Relaxed crystal structures

Ag6PtF12 (R-3), relaxed in r2SCAN:
{"group": "R-3", "cell": {"a": 10.058, "c": 9.688}, "sites": [["Ag", "18f", 0.0394, 0.2494, 0.6482], ["Pt", "3a", 0, 0, 0], ["F", "18f", 0.0198, 0.229, 0.3965], ["F", "18f", 0.0599, 0.1839, 0.8898]]}

AgPt3F16 (P-1), relaxed in r2SCAN:
{"group": "P-1", "cell": {"a": 5.054, "b": 5.49, "c": 11.446, "alpha": 105.45, "beta": 90.72, "gamma": 64.78}, "sites": [["Pt", "1a", 0, 0, 0], ["Ag", "1b", 0, 0, 0.5], ["Pt", "2i", 0.7727, 0.4819, 0.3029], ["F", "2i", 0.0572, 0.2388, 0.1504], ["F", "2i", 0.0251, 0.236, 0.9133], ["F", "2i", 0.5912, 0.218, 0.031], ["F", "2i", 0.0504, 0.251, 0.3925], ["F", "2i", 0.5809, 0.2494, 0.2794], ["F", "2i", 0.5132, 0.7153, 0.2185], ["F", "2i", 0.5267, 0.7156, 0.4509], ["F", "2i", 0.9808, 0.7153, 0.3308]]}

AgPt3F18 (R-3), relaxed in r2SCAN:
{"group": "R-3", "cell": {"a": 10.071, "c": 14.322}, "sites": [["Ag", "3a", 0, 0, 0], ["Pt", "9d", 0.5, 0, 0.5], ["F", "18f", 0.004, 0.1793, 0.9078], ["F", "18f", 0.0127, 0.653, 0.579], ["F", "18f", 0.0164, 0.8353, 0.758]]}

AgPt5F28 (P-1), relaxed in r2SCAN:
{"group": "P-1", "cell": {"a": 7.338, "b": 7.389, "c": 11.549, "alpha": 69.61, "beta": 68.81, "gamma": 85.22}, "sites": [["Ag", "1b", 0, 0, 0.5], ["Pt", "1a", 0, 0, 0], ["Pt", "2i", 0.2537, 0.2646, 0.1122], ["Pt", "1f", 0.5, 0, 0.5], ["Pt", "1g", 0, 0.5, 0.5], ["F", "2i", 0.21, 0.0448, 0.0556], ["F", "2i", 0.1843, 0.0391, 0.8303], ["F", "2i", 0.9521, 0.2639, 0.9488], ["F", "2i", 0.2236, 0.075, 0.2802], ["F", "2i", 0.9862, 0.3012, 0.1751], ["F", "2i", 0.2876, 0.4436, 0.9456], ["F", "2i", 0.3052, 0.4557, 0.1684], ["F", "2i", 0.5187, 0.2143, 0.0555], ["F", "2i", 0.7744, 0.9534, 0.4328], ["F", "2i", 0.5679, 0.1689, 0.5683], ["F", "2i", 0.4696, 0.7971, 0.6578], ["F", "2i", 0.0214, 0.6863, 0.5774], ["F", "2i", 0.2667, 0.4597, 0.4593], ["F", "2i", 0.9461, 0.2964, 0.6612]]}
